Relaxed point defects in GaAlIn2O6 (P-1)

Each is one defect in a periodic cell, named by the atoms that it adds and removes. Nearby atoms may have rearranged, and its site needn't be the most stable one. Unless it was free, the lattice is the bulk crystal's, which may come from another functional.

O in place of one In atom (Al10Ga10In19O61, charge +1, atomic moments summing to 1.7 μB), loosely relaxed in r2SCAN:
100
Lattice="8.1819 6.2052 -0.0028 -6.2715 6.4878 5.849 4.3327 0.5744 11.6896" pbc="T T T"
O 2.656 2.631 0.411
Ga 6.867 6.542 1.228
O -0.11 1.738 1.441
In 1.993 1.211 1.839
In 2.741 4.205 1.821
O 4.79 3.877 2.38
O 5.543 6.892 2.49
O 2.047 2.787 3.273
O 3.019 5.835 3.324
O 3.754 8.959 3.339
In 5.087 5.245 3.887
In -1.567 5.301 4.045
In 5.811 8.416 4.029
O -0.3 1.749 4.388
O 7.124 4.741 4.377
O 0.474 4.772 4.412
O 1.304 7.964 4.38
Al 0.927 3.047 4.594
Ga 1.723 6.152 4.611
Ga 8.345 6.163 4.611
Al 2.517 9.262 4.6
O 4.098 2.296 4.764
O 5.128 6.825 5.271
O -1.434 6.948 5.343
O -2.288 3.829 5.372
O 4.18 3.507 5.49
O 1.445 2.9 6.279
O 2.295 5.992 6.345
O 8.911 6.026 6.348
O -4.412 6.061 6.348
O 3.016 9.121 6.274
Al -1.77 3.695 7.037
Ga 5.648 6.78 7.017
Ga -1.013 6.802 7.109
Al -0.228 9.952 7.098
Al 4.912 3.647 7.23
O 6.076 4.948 7.222
O -0.546 4.976 7.32
O 6.872 8.179 7.271
O 1.025 11.22 7.332
O 0.257 8.217 7.46
In 1.533 4.517 7.627
In 8.208 4.535 7.643
In 2.38 7.653 7.63
In 3.109 10.753 7.611
In 8.936 7.675 7.663
O -2.323 7.056 8.334
O 5.168 10.201 8.282
O 2.839 0.976 8.407
O 3.622 3.988 8.354
O 4.402 7.115 8.356
O 1.886 6.088 9.124
O 8.495 6.112 9.148
O 1.051 3.042 9.212
O 2.655 9.245 9.173
O 3.384 12.31 9.188
In -2.708 5.627 9.752
In 3.924 5.602 9.895
In 4.717 8.749 9.858
In 3.108 2.547 9.966
O 5.986 5.027 10.14
O 5.234 2.062 10.157
O -0.679 5.07 10.219
O 0.287 8.226 10.166
O 6.782 8.261 10.174
Al 6.481 3.327 10.447
Ga 0.619 6.385 10.432
Ga 7.187 6.441 10.445
Al 1.457 9.575 10.432
Al 7.981 9.551 10.456
O 10.617 7.217 11.188
O 4.018 7.27 11.162
O 4.807 10.441 11.175
O 3.209 4.177 11.261
O -2.679 7.695 11.297
O 1.878 9.406 12.118
O 8.479 9.436 12.127
O 1.086 6.33 12.182
O 7.649 6.333 12.189
Al 3.755 4.027 12.931
Ga 4.579 7.12 12.9
Al 5.257 10.266 12.867
O 4.965 5.32 13.149
Ga -2.044 7.15 13.123
O 5.75 8.569 13.132
O 6.489 11.572 13.082
O -0.792 8.481 13.182
In 0.433 4.816 13.489
In 1.285 7.933 13.509
In 7.811 7.955 13.483
O 4.028 10.547 14.143
O 2.49 4.324 14.171
O 3.28 7.438 14.219
O 0.711 6.409 14.991
O 1.468 9.522 15.036
In 3.562 9.013 15.723
In 4.285 12.073 15.738
O 6.375 11.546 16.014
Ga -0.585 6.747 16.303
O 3.675 10.591 17.089

O in place of one In atom (Al10Ga10In19O61, charge -1), loosely relaxed in r2SCAN:
100
Lattice="8.1819 6.2052 -0.0028 -6.2715 6.4878 5.849 4.3327 0.5744 11.6896" pbc="T T T"
O 2.606 2.651 0.434
Ga 6.824 6.512 1.253
O -0.1 1.714 1.47
In 1.982 1.198 1.802
In 2.75 4.273 1.815
O 4.719 3.657 2.351
O 5.527 6.953 2.446
O 2.737 5.893 3.155
O 2.227 2.739 3.402
O 3.766 8.947 3.392
In 4.376 2.415 3.956
In -1.591 5.248 4.025
In 5.824 8.299 3.97
O 7.378 4.711 4.312
O -0.266 1.727 4.409
O 0.442 4.712 4.412
O 1.277 7.993 4.413
Al 0.962 3.024 4.633
Ga 1.68 6.145 4.589
Ga 8.427 6.127 4.604
Al 2.522 9.247 4.641
O 5.135 5.305 4.885
O -2.3 3.719 5.339
O -1.499 6.909 5.312
O 4.844 6.651 5.421
O 4.285 4.216 5.487
O 1.506 2.916 6.308
O 3.075 9.111 6.305
O -4.382 6.019 6.355
O 2.118 6.041 6.365
O 8.987 6.045 6.355
Al -1.815 3.694 7.028
Ga -0.954 6.816 7.049
Ga 5.677 6.771 7.147
Al -0.257 9.93 7.057
Al 4.911 3.799 7.165
O 6.873 8.18 7.243
O -0.591 4.973 7.288
O 0.268 8.22 7.301
O 1.011 11.184 7.254
O 6.18 5.008 7.367
In 8.278 4.525 7.615
In 2.317 7.669 7.649
In 1.505 4.543 7.664
In 8.979 7.671 7.659
In 3.065 10.748 7.679
O 5.168 10.224 8.307
O 2.877 0.965 8.362
O 3.622 4.062 8.351
O 4.378 7.123 8.399
O -2.226 7.172 8.352
O 8.514 6.118 9.133
O 3.466 12.358 9.137
O 1.064 3.033 9.208
O 1.834 6.128 9.181
O 2.661 9.17 9.201
In -2.699 5.66 9.845
In 3.159 2.522 9.893
In 3.881 5.611 9.937
In 4.705 8.75 9.9
O 6.792 8.262 10.132
O 5.265 2.052 10.166
O 5.967 5.04 10.175
O -0.656 5.057 10.18
O 0.148 8.317 10.23
Ga 7.199 6.443 10.424
Al 6.478 3.345 10.45
Ga 0.521 6.49 10.465
Al 1.437 9.543 10.464
Al 7.992 9.553 10.457
O -2.528 7.358 11.121
O 3.201 4.124 11.246
O 4.049 7.248 11.206
O 10.691 7.222 11.165
O 4.805 10.401 11.21
O 7.722 6.328 12.14
O 8.435 9.428 12.136
O 1.039 6.334 12.206
O 1.92 9.376 12.153
Al 3.728 3.988 12.918
Ga -2.114 7.158 12.886
Al 5.287 10.244 12.892
Ga 4.588 7.097 12.957
O 4.943 5.269 13.142
O 5.76 8.547 13.13
O -0.898 8.587 13.115
O 6.486 11.554 13.146
In 0.388 4.806 13.506
In 7.845 7.911 13.525
In 1.19 7.958 13.514
O 2.468 4.3 14.152
O 3.251 7.414 14.231
O 4.047 10.523 14.158
O 0.699 6.408 15
O 1.462 9.528 15.048
In 3.543 9.001 15.728
In 4.313 12.077 15.719
O 6.382 11.526 16.049
Ga -0.594 6.729 16.316
O 3.604 10.622 17.051

O in place of one In atom (Al10Ga10In19O61, charge -3), loosely relaxed in r2SCAN:
100
Lattice="8.1819 6.2052 -0.0028 -6.2715 6.4878 5.849 4.3327 0.5744 11.6896" pbc="T T T"
O 2.658 2.638 0.376
Ga 6.92 6.531 1.215
O -0.044 1.704 1.434
In 2.726 4.195 1.827
O 4.777 3.992 2.279
O 5.587 6.867 2.476
O 2.11 2.727 3.206
O 3.015 5.847 3.3
O 3.82 8.932 3.357
In 5.092 5.187 3.926
In -1.493 5.253 4.016
In 5.91 8.385 4.004
O 1.384 7.911 4.307
O -0.214 1.693 4.377
O 0.551 4.667 4.362
O 7.147 4.696 4.385
Al 1.068 2.949 4.58
Ga 8.41 6.095 4.594
Al 2.564 9.199 4.613
Ga 1.805 6.046 4.721
O 5.207 6.851 5.238
O -1.378 6.892 5.293
O -2.255 3.797 5.359
O 4.111 4.004 5.493
O 3.172 5.077 5.967
O 1.458 2.844 6.295
O -4.43 6.022 6.315
O 3.043 9.056 6.295
O 8.833 5.982 6.363
O 1.293 6.316 6.508
Al -1.786 3.635 7.048
Ga -0.706 6.716 7.022
Ga 5.618 6.742 7.006
Al -0.248 9.992 7.036
Al 4.85 3.678 7.11
O 6.086 4.938 7.285
O 6.854 8.12 7.287
O 1.052 11.213 7.291
O -0.544 4.798 7.402
O 0.219 8.37 7.424
In 1.577 4.493 7.592
In 8.956 7.634 7.645
In 3.128 10.724 7.618
In 8.198 4.498 7.661
In -4.118 7.64 7.651
In 2.231 7.724 7.749
O -2.2 6.889 8.135
O 4.333 7.098 8.315
O 5.146 10.162 8.273
O 2.872 0.916 8.363
O 3.643 3.952 8.381
O 3.396 12.273 9.122
O 1.092 2.98 9.218
O 1.883 6.051 9.172
O 8.511 6.084 9.154
O 2.65 9.25 9.231
In -2.633 5.725 9.821
In 4.721 8.753 9.84
In 3.155 2.484 9.896
In 3.902 5.574 9.87
O 5.271 2.019 10.138
O 5.989 5.01 10.124
O 6.807 8.246 10.151
O -0.614 5.025 10.262
O 0.252 8.208 10.296
Al 6.485 3.307 10.419
Ga 7.188 6.429 10.428
Al 8.025 9.526 10.45
Ga 0.571 6.454 10.477
Al 1.386 9.484 10.485
O 4.08 7.23 11.134
O 3.273 4.101 11.243
O -2.867 7.206 11.194
O 10.678 7.178 11.165
O 4.848 10.365 11.17
O 8.518 9.37 12.13
O 1.176 6.249 12.211
O 7.611 6.33 12.176
O 1.947 9.394 12.158
Ga -2.164 7.099 12.805
Al 3.8 3.976 12.914
Ga 4.579 7.109 12.889
Al 5.295 10.238 12.852
O 4.965 5.305 13.125
O -0.892 8.488 13.115
O 5.772 8.534 13.119
O 6.525 11.499 13.176
In 0.427 4.783 13.486
In 1.193 7.922 13.461
In 7.83 7.925 13.51
O 4.047 10.502 14.125
O 2.535 4.277 14.153
O 3.271 7.413 14.183
O 0.752 6.379 14.988
O 1.477 9.478 15.034
In 3.622 8.965 15.702
In 4.348 12.054 15.664
O 6.412 11.481 16.037
Ga -0.566 6.7 16.267
O 3.67 10.609 17.01

O in place of one In atom (Al10Ga10In19O61, charge -5), loosely relaxed in r2SCAN:
100
Lattice="8.1819 6.2052 -0.0028 -6.2715 6.4878 5.849 4.3327 0.5744 11.6896" pbc="T T T"
O 2.645 2.706 0.47
Ga 6.763 6.486 1.247
O -0.141 1.65 1.463
In 1.995 1.21 1.771
In 2.776 4.312 1.981
O 4.731 3.497 2.208
O 5.445 6.992 2.382
O 2.022 6.251 2.636
O 3.749 9.011 3.343
O 2.165 2.491 3.444
In -1.486 5.228 4.023
In 5.768 8.277 4.042
In 4.327 2.749 4.127
O 3.351 4.712 4.094
O -0.295 1.733 4.39
O 0.507 4.696 4.377
O 7.265 4.79 4.421
Ga 2.044 5.937 4.548
O 1.415 7.924 4.493
Al 0.961 3.013 4.635
Ga 8.396 6.161 4.611
Al 2.575 9.233 4.669
O -1.481 6.942 5.269
O -2.253 3.792 5.355
O 4.825 7.119 5.431
O 3.908 2.882 6.154
O 1.238 2.964 6.364
O -4.356 6.007 6.363
O 2.197 6.008 6.426
O 9.009 6.056 6.36
O 3.004 9.181 6.367
Al -1.755 3.666 7.022
Ga -0.943 6.817 7.008
Ga 5.551 6.816 7.02
Al -0.198 9.875 7.008
O 6.076 4.996 7.245
O 0.323 8.177 7.25
Al 4.902 3.669 7.328
O -0.573 4.989 7.285
O 6.87 8.155 7.328
O 0.998 11.184 7.315
In 8.203 4.554 7.628
In 1.519 4.56 7.727
In 2.353 7.657 7.691
In 8.954 7.673 7.69
In 3.091 10.764 7.705
O -2.253 7.126 8.246
O 2.923 1.031 8.304
O 5.193 10.181 8.285
O 3.651 4.118 8.522
O 4.381 7.122 8.477
O 8.524 6.108 9.14
O 3.438 12.336 9.148
O 1.121 2.994 9.233
O 1.734 6.203 9.261
O 2.698 9.231 9.255
In -2.647 5.642 9.703
In 3.207 2.514 9.921
In 4.75 8.76 9.966
O -0.63 4.956 10.08
O 5.987 5.02 10.135
In 3.812 5.659 10.054
O 6.847 8.244 10.168
O 0.168 8.509 10.167
O 5.3 2.061 10.326
Ga 7.204 6.409 10.449
Al 8.05 9.535 10.449
Al 6.547 3.352 10.485
Ga 0.209 6.635 10.501
Al 1.456 9.638 10.484
O -1.818 7.113 10.943
O 10.695 7.179 11.136
O 4.744 10.532 11.134
O 3.142 4.098 11.284
O 4.235 7.234 11.323
O 7.799 6.305 12.14
O 8.546 9.497 12.108
O 1.01 6.391 12.164
O 1.989 9.418 12.157
Ga -2.011 7.477 12.762
Al 5.286 10.449 12.806
Al 3.699 3.932 12.941
O 5.813 8.805 12.92
O 4.944 5.13 13.085
O -1.702 5.521 13.147
Ga 4.887 7.075 13.105
In 7.812 8.025 13.42
In 0.355 4.881 13.499
In 1.382 7.94 13.526
O -0.627 8.557 13.536
O 4.057 10.578 14.113
O 2.454 4.292 14.165
O 3.378 7.42 14.217
O 0.8 6.406 15.03
O 1.564 9.557 15.099
In 4.4 12.089 15.615
In 3.722 8.97 15.702
O 6.448 11.54 16.059
Ga -0.513 6.735 16.308
O 3.766 10.618 16.985

O in place of one In atom (Al10Ga10In19O61, charge -2, atomic moments summing to 0.8 μB), loosely relaxed in r2SCAN:
100
Lattice="8.1819 6.2052 -0.0028 -6.2715 6.4878 5.849 4.3327 0.5744 11.6896" pbc="T T T"
O 2.663 2.634 0.376
Ga 6.917 6.532 1.214
O -0.045 1.702 1.435
In 2.728 4.19 1.824
O 4.78 3.961 2.296
O 5.583 6.868 2.474
O 2.112 2.724 3.218
O 3.014 5.843 3.302
O 3.811 8.932 3.352
In 5.098 5.203 3.901
In -1.507 5.255 4.018
In 5.895 8.386 4.004
O 1.373 7.92 4.297
O -0.226 1.693 4.383
O 0.54 4.673 4.362
O 7.141 4.7 4.39
Al 1.049 2.956 4.576
Ga 8.405 6.097 4.591
Al 2.557 9.205 4.607
Ga 1.773 6.069 4.689
O 5.189 6.842 5.243
O -1.377 6.891 5.301
O -2.263 3.795 5.359
O 4.104 4.016 5.518
O 3.19 5.076 5.961
O 1.473 2.851 6.29
O -4.423 6.021 6.32
O 3.028 9.057 6.293
O 8.892 5.983 6.35
O 1.297 6.309 6.496
Al -1.79 3.628 7.043
Ga -0.708 6.702 7.022
Ga 5.626 6.744 7.008
Al -0.242 9.987 7.043
Al 4.868 3.679 7.141
O 6.1 4.939 7.276
O 6.862 8.117 7.28
O 1.048 11.213 7.303
O -0.55 4.798 7.401
O 0.226 8.352 7.459
In 1.563 4.489 7.614
In -4.126 7.643 7.649
In 8.956 7.639 7.646
In 3.123 10.724 7.615
In 8.215 4.5 7.651
In 2.256 7.711 7.745
O -2.191 6.906 8.153
O 4.338 7.092 8.315
O 5.144 10.154 8.272
O 2.87 0.921 8.361
O 3.641 3.954 8.382
O 8.515 6.084 9.147
O 3.411 12.273 9.134
O 1.09 2.982 9.218
O 1.886 6.051 9.17
O 2.645 9.246 9.231
In -2.63 5.687 9.783
In 4.719 8.749 9.848
In 3.152 2.487 9.91
In 3.909 5.571 9.883
O 5.272 2.022 10.128
O 5.992 5.011 10.123
O 6.803 8.245 10.15
O -0.622 5.028 10.256
O 0.229 8.207 10.267
Al 6.488 3.309 10.419
Ga 7.195 6.427 10.427
Ga 0.578 6.445 10.47
Al 1.38 9.487 10.477
Al 8.021 9.525 10.45
O 4.066 7.235 11.138
O 3.264 4.105 11.248
O -2.845 7.224 11.198
O 10.674 7.176 11.165
O 4.85 10.386 11.168
O 1.928 9.39 12.149
O 8.512 9.377 12.128
O 1.158 6.262 12.207
O 7.627 6.323 12.174
Al 3.798 3.976 12.918
Ga -2.139 7.102 12.855
Ga 4.578 7.105 12.889
Al 5.295 10.237 12.853
O 4.969 5.303 13.124
O -0.883 8.487 13.093
O 5.769 8.534 13.11
O 6.523 11.508 13.16
In 0.434 4.783 13.485
In 1.21 7.92 13.474
In 7.825 7.926 13.502
O 4.049 10.503 14.124
O 2.531 4.279 14.155
O 3.272 7.411 14.186
O 0.746 6.38 14.986
O 1.479 9.482 15.029
In 3.611 8.966 15.7
In 4.344 12.05 15.673
O 6.41 11.488 16.031
Ga -0.566 6.704 16.272
O 3.685 10.595 17.021

O in place of one In atom (Al10Ga10In19O61, charge -4, atomic moments summing to 0.9 μB), loosely relaxed in r2SCAN:
100
Lattice="8.1819 6.2052 -0.0028 -6.2715 6.4878 5.849 4.3327 0.5744 11.6896" pbc="T T T"
O 2.659 2.65 0.439
Ga 6.776 6.495 1.26
O -0.117 1.654 1.456
In 2.004 1.201 1.793
In 2.752 4.282 1.876
O 4.706 3.523 2.242
O 5.468 7.016 2.397
O 2.008 6.186 2.613
O 2.19 2.65 3.376
O 3.75 8.986 3.363
O 3.418 5.096 4.012
In -1.5 5.23 4.045
In 4.354 2.582 4.057
In 5.774 8.266 4.083
O -0.269 1.717 4.395
O 0.506 4.687 4.41
O 7.248 4.728 4.426
O 1.378 7.951 4.45
Al 0.97 2.996 4.627
Ga 1.907 6.04 4.556
Ga 8.363 6.119 4.624
Al 2.555 9.246 4.66
O -1.447 6.914 5.323
O -2.244 3.802 5.386
O 4.878 7.128 5.504
O 4.128 3.735 5.704
O 1.425 2.887 6.32
O -4.388 6.013 6.369
O 8.985 6.037 6.363
O 2.065 6.067 6.412
O 2.991 9.199 6.353
Al -0.21 9.878 7.038
Al -1.765 3.692 7.065
Ga -0.891 6.795 7.064
Ga 5.638 6.82 7.066
Al 4.937 3.749 7.191
O -0.531 4.96 7.346
O 0.33 8.193 7.323
O 0.985 11.188 7.323
O 6.165 5.028 7.37
O 6.915 8.2 7.355
In 1.607 4.506 7.648
In 8.235 4.534 7.623
In 2.4 7.664 7.671
In 8.968 7.664 7.674
In 3.074 10.762 7.722
O 2.908 0.985 8.337
O -2.227 7.124 8.305
O 5.181 10.213 8.326
O 3.685 4.06 8.448
O 4.413 7.126 8.478
O 8.541 6.11 9.149
O 1.101 3.026 9.213
O 1.872 6.126 9.217
O 3.414 12.352 9.152
O 2.663 9.199 9.258
In -2.688 5.69 9.802
In 3.192 2.512 9.899
In 3.907 5.613 10.025
In 4.727 8.755 9.973
O 5.3 2.054 10.226
O 6.019 5.026 10.179
O -0.646 5.054 10.187
O 0.158 8.329 10.229
O 6.837 8.271 10.177
Ga 7.226 6.442 10.442
Al 8.037 9.57 10.445
Al 6.535 3.337 10.466
Ga 0.518 6.509 10.455
Al 1.409 9.566 10.493
O 10.717 7.191 11.15
O -2.414 7.316 11.092
O 4.739 10.498 11.168
O 3.137 4.09 11.261
O 4.202 7.221 11.311
O 7.843 6.295 12.127
O 8.534 9.473 12.104
O 1.063 6.334 12.199
O 1.955 9.374 12.164
Al 5.271 10.37 12.836
Al 3.686 3.92 12.927
Ga -2.038 7.223 12.868
O 5.809 8.74 12.947
O 4.933 5.117 13.033
Ga 4.834 7.053 13.092
O 6.521 11.609 13.142
O -0.775 8.542 13.285
In 7.824 7.988 13.442
In 0.414 4.816 13.522
In 1.298 7.935 13.53
O 4.052 10.557 14.141
O 2.471 4.284 14.187
O 3.345 7.398 14.232
O 0.763 6.407 15.025
O 1.528 9.515 15.073
In 3.66 8.956 15.717
In 4.348 12.074 15.683
O 6.419 11.538 16.042
Ga -0.547 6.728 16.318
O 3.723 10.589 17.018

Ga in place of one O atom (Al10Ga11In20O59, charge +1), loosely relaxed in r2SCAN:
100
Lattice="8.1819 6.2052 -0.0028 -6.2715 6.4878 5.849 4.3327 0.5744 11.6896" pbc="T T T"
O 2.62 2.754 0.451
Ga 6.9 6.535 1.316
O -0.092 1.738 1.436
In 2.001 1.214 1.781
In 2.699 4.307 1.935
O 4.841 3.727 2.571
O 5.625 6.874 2.63
O 2.234 2.757 3.37
O 3.75 8.949 3.386
O 2.995 5.846 3.471
In -1.599 5.325 4.039
In 5.084 5.306 4.124
In 5.861 8.464 4.094
O -0.229 1.784 4.349
O 7.153 4.749 4.39
O 0.467 4.774 4.353
O 1.227 8.034 4.395
Ga 8.377 6.167 4.538
Al 0.977 3.076 4.609
Al 2.513 9.262 4.642
Ga 1.636 6.206 4.685
O 4.369 3.837 5.436
O -2.284 3.888 5.407
O -1.496 6.978 5.355
O 5.106 6.981 5.362
O 9.001 6.012 6.227
O 1.499 2.963 6.273
O -4.375 6.057 6.343
O 3.015 9.123 6.306
O 2.167 6.051 6.406
Al -1.769 3.727 7.077
Al 4.869 3.734 7.109
Ga -0.959 6.819 7.095
Ga 5.66 6.835 7.084
Al -0.19 9.939 7.165
O -0.549 5.01 7.337
O 6.107 5.021 7.289
O 0.26 8.239 7.281
O 6.912 8.223 7.262
O 1.04 11.215 7.362
In 8.216 4.521 7.494
In 9.002 7.671 7.521
In 3.14 10.744 7.627
In 1.534 4.526 7.686
In 2.326 7.68 7.684
O 3.602 4.016 8.344
O 5.166 10.234 8.321
O 2.907 0.982 8.382
O 4.367 7.143 8.387
O -2.25 7.162 8.39
O 8.552 6.092 8.858
O 3.41 12.342 9.105
O 1.053 2.979 9.223
O 1.827 6.113 9.178
O 2.599 9.248 9.201
In 3.091 2.518 9.923
In -2.737 5.582 9.878
In 3.845 5.592 9.893
In -1.949 8.722 9.933
In 4.641 8.728 9.894
O 5.888 5.039 10.094
Ga 7.172 6.428 10.143
O 6.711 8.26 10.079
O -0.672 5.006 10.232
O 0.141 8.236 10.201
O 5.195 2.06 10.253
Al 6.423 3.375 10.453
Ga 0.532 6.423 10.476
Al 1.355 9.522 10.453
Al 7.956 9.491 10.452
O -2.602 7.203 11.198
O 3.931 7.234 11.192
O 4.784 10.326 11.246
O 3.166 4.117 11.264
O 10.434 7.103 11.281
Ga 8.71 6.084 11.792
O 1.879 9.354 12.117
O 1.032 6.303 12.221
O 8.419 9.322 12.151
Al 3.725 4.019 12.923
Ga -2.062 7.098 12.927
Ga 4.482 7.111 12.92
Al 5.295 10.166 12.905
O 4.959 5.309 13.148
O -0.88 8.522 13.197
O 5.77 8.451 13.152
O 6.471 11.48 13.234
In 0.399 4.775 13.481
In 1.171 7.95 13.517
In 7.812 7.909 13.637
O 2.475 4.313 14.172
O 3.214 7.447 14.242
O 4.031 10.444 14.163
O 0.684 6.395 15.001
O 1.433 9.549 15.072
In 4.378 12.058 15.518
In 3.46 9.061 15.766
O 6.349 11.549 16.108
Ga -0.583 6.747 16.304
O 3.491 10.859 17.197

Ga in place of one O atom (Al10Ga11In20O59, charge +3), loosely relaxed in r2SCAN:
100
Lattice="8.1819 6.2052 -0.0028 -6.2715 6.4878 5.849 4.3327 0.5744 11.6896" pbc="T T T"
O 2.632 2.67 0.462
Ga 6.874 6.503 1.225
O -0.12 1.7 1.441
In 2.661 4.255 1.825
In 1.96 1.19 1.856
O 4.766 3.787 2.446
O 5.545 6.84 2.483
O 2.983 5.846 3.257
O 2.23 2.766 3.378
O 3.802 8.915 3.359
In -1.546 5.301 4.049
In 5.09 5.302 4
In 5.902 8.444 3.998
O -0.217 1.751 4.38
O 0.52 4.773 4.383
O 7.151 4.772 4.389
O 1.302 8.018 4.42
Al 0.987 3.059 4.639
Ga 8.401 6.148 4.645
Ga 1.725 6.183 4.637
Al 2.656 9.169 4.701
O -1.54 6.972 5.334
O 5.065 6.978 5.255
O -2.233 3.824 5.399
O 4.423 3.89 5.409
O 1.498 2.928 6.307
O -4.287 6.032 6.425
O 8.897 6.028 6.41
O 2.281 6.059 6.382
O 3.135 9.029 6.387
Ga 5.639 6.85 6.936
Al -1.771 3.715 7.091
Al 4.878 3.767 7.106
Ga -1.028 6.817 7.073
Al -0.246 9.967 7.07
O 0.187 8.264 7.217
O -0.556 5.02 7.331
O 1.029 11.189 7.311
O 6.127 5.071 7.384
O 6.908 8.186 7.35
In 1.535 4.542 7.642
In 8.223 4.504 7.645
In 9.007 7.683 7.648
In 2.182 7.7 7.683
In 3.132 10.727 7.655
O 2.868 0.939 8.381
O 3.603 4.037 8.352
O -2.257 7.18 8.409
O 5.174 10.212 8.36
O 4.76 7.045 8.61
O 1.043 2.996 9.222
O 1.822 6.151 9.154
O 2.579 9.212 9.214
O 3.401 12.308 9.182
O 8.346 6.145 9.307
Ga 6.505 6.584 9.523
In 3.122 2.497 9.891
In -2.719 5.605 9.873
In -1.968 8.756 9.916
In 3.749 5.559 9.976
In 4.58 8.81 9.987
O -0.673 5.031 10.231
O 0.123 8.269 10.167
O 5.215 2.014 10.269
O 5.855 5.023 10.269
O 6.694 8.273 10.26
Al 6.424 3.341 10.478
Ga 0.506 6.461 10.47
Al 1.333 9.545 10.481
Al 7.964 9.526 10.461
O 10.47 7.054 11.154
O -2.611 7.232 11.195
O 3.896 7.245 11.21
O 3.121 4.06 11.276
Ga 8.673 6.09 11.306
O 4.748 10.412 11.29
O 1.854 9.402 12.148
O 8.456 9.391 12.147
O 1.006 6.33 12.214
Al 3.718 3.989 12.92
Ga -2.068 7.137 12.912
Ga 4.485 7.11 12.927
Al 5.285 10.196 12.927
O 4.941 5.295 13.135
O 5.755 8.48 13.153
O -0.893 8.553 13.211
O 6.44 11.519 13.333
In 0.403 4.813 13.51
In 1.174 7.958 13.522
In 7.805 7.957 13.511
O 2.495 4.316 14.172
O 4.021 10.487 14.195
O 3.233 7.457 14.25
O 0.743 6.402 15.008
O 1.429 9.56 15.086
In 4.729 11.969 15.514
In 3.506 9.03 15.772
O 6.563 11.478 16.236
Ga -0.436 6.746 16.378
O 3.516 10.875 17.06

Ga in place of one O atom (Al10Ga11In20O59, charge +5), loosely relaxed in r2SCAN:
100
Lattice="8.1819 6.2052 -0.0028 -6.2715 6.4878 5.849 4.3327 0.5744 11.6896" pbc="T T T"
O 2.631 2.625 0.534
Ga 6.778 6.516 1.188
O -0.136 1.691 1.454
In 2.695 4.331 1.725
O 4.743 3.677 2.498
O 5.416 6.791 2.454
O 3.768 8.971 3.336
O 2.853 5.444 3.615
In -1.597 5.292 3.829
In 5.755 8.366 3.898
In 5.146 5.286 3.976
O 1.297 8.102 4.23
O -0.349 1.683 4.307
O 0.588 4.519 4.4
O 7.163 4.719 4.38
Ga 8.391 6.146 4.6
Al 2.542 9.291 4.603
Ga 1.112 6.38 4.72
Ga 2.451 4.308 5.185
O -0.837 6.757 5.211
Al -0.079 3.077 5.309
O -1.825 3.764 5.334
O 5.129 6.92 5.285
O 4.224 3.795 5.399
O 1.438 3.058 6.295
O -4.233 5.876 6.27
O 2.085 5.877 6.279
O 8.892 6.097 6.35
O 3.053 9.097 6.269
Ga 5.755 6.841 6.999
Al 4.895 3.725 7.12
Al -1.84 3.779 7.147
Ga -0.923 6.822 7.078
O 7.056 8.318 7.108
Al -0.235 9.902 7.051
O 6.112 5.007 7.262
O 0.954 11.205 7.34
O -0.573 5.007 7.358
O 0.292 8.206 7.375
In -4.384 7.527 7.491
In 8.209 4.567 7.63
In 2.425 7.653 7.635
In 3.038 10.72 7.638
In 9.069 7.636 7.747
In 1.434 4.567 7.949
O 3.601 4.048 8.293
O -2.301 7.2 8.288
O 4.474 7.162 8.311
O 5.125 10.252 8.333
O 2.901 0.979 8.363
O 3.392 12.366 9.103
O 8.518 6.108 9.161
O 1.937 6.189 9.166
O 2.656 9.232 9.182
O 1.078 2.986 9.265
In 4.016 5.588 9.839
In -1.647 8.598 9.802
In 3.213 2.52 9.909
In -2.731 5.621 9.871
In 4.703 8.739 9.893
O 6.793 8.271 10.135
O 6.047 5.039 10.248
O -0.594 5.086 10.163
O 5.294 2.042 10.261
O 0.292 8.243 10.298
Ga 7.231 6.476 10.446
Al 6.501 3.339 10.492
Ga 0.685 6.423 10.527
Al 1.499 9.542 10.496
Al 7.988 9.554 10.479
O 4.002 7.224 11.13
O 10.619 7.237 11.147
O -2.654 7.336 11.097
O 3.279 4.154 11.2
O 4.758 10.387 11.197
O 8.497 9.446 12.134
O 1.211 6.313 12.242
O 7.724 6.39 12.214
O 1.968 9.428 12.172
Al 3.732 3.995 12.882
Ga -2.124 7.14 12.867
Ga 4.518 7.117 12.858
Al 5.245 10.262 12.875
O -0.878 8.524 13.125
O 5.724 8.538 13.114
O 6.482 11.547 13.098
O 4.94 5.296 13.207
In 0.364 4.858 13.451
In 1.179 7.992 13.48
In 7.751 8.038 13.461
O 2.463 4.266 14.127
O 4.019 10.588 14.135
O 3.265 7.454 14.196
O 0.733 6.405 14.995
O 1.461 9.501 15.083
In 3.513 9.109 15.629
In 4.312 12.08 15.727
O 6.371 11.55 16.047
Ga -0.586 6.716 16.271
O 3.563 10.611 17.087
